Relaxed surfaces of NbOF (P63mc)

Miller indices refer to the conventional cell with roughly a = 2.8 Å, c = 10.3 Å. A slab's termination, or an adsorbate's site, needn't be the most stable one. Unless it was free, the lattice is the bulk crystal's, which may come from another functional.

A (0001) slab (4 F, 4 Nb and 4 O atoms), relaxed in r2SCAN+rVV10 with the first 6 atoms held:
12
Lattice="2.9264 0 0 -1.4632 2.5343 0 0 0 31.9934" pbc="T T F"
O 1.463 0.845 12.28
Nb 0 1.69 13.465
F 1.463 0.845 14.823
O 0 1.69 17.17
Nb 1.463 0.845 18.356
F 0 1.69 19.713
O 0 1.69 7.373
Nb 1.463 0.845 8.534
F 0 1.69 9.9
O 1.463 0.845 22.086
Nb 0 1.69 23.267
F 1.463 0.845 24.668

A (10-15) slab (14 F, 14 Nb and 14 O atoms), relaxed in r2SCAN+rVV10 with the first 21 atoms held:
42
Lattice="2.9264 0 0 1.4632 16.007 0 0 0 26.342" pbc="T T F"
O 1.463 3.102 10.745
Nb 2.926 12.832 10.909
F 2.926 14.999 10.952
F 2.926 6.662 11.21
O 2.926 9.433 12.035
Nb 2.926 3.157 12.199
O 2.926 1.095 12.293
Nb 1.463 10.826 12.458
F 1.463 12.993 12.5
F 1.463 4.655 12.758
O 1.463 7.427 13.584
Nb 1.463 1.151 13.748
O 2.926 15.096 13.842
Nb 2.926 8.82 14.006
F 2.926 10.987 14.048
F 2.926 2.649 14.307
O 2.926 5.421 15.132
Nb 1.463 15.152 15.296
O 1.463 13.09 15.39
Nb 1.463 6.814 15.554
F 1.463 8.981 15.597
O 1.463 15.52 7.404
O 1.463 6.949 7.7
Nb 1.463 0.84 7.943
O 2.926 13.492 8.945
Nb 2.926 7.101 8.963
O 2.926 5.092 9.231
Nb 1.463 14.855 9.36
F 2.926 1.043 9.506
F 1.463 8.424 9.673
O 1.463 11.461 10.491
Nb 1.463 5.179 10.672
F 1.463 0.63 15.882
O 1.463 3.463 16.591
O 2.926 11.064 16.804
Nb 2.926 13.115 16.834
Nb 2.926 4.701 17.009
F 2.926 6.947 17.153
F 1.463 14.632 17.439
Nb 1.463 11.087 18.237
F 1.463 5.078 18.486
F 2.926 12.465 19.05
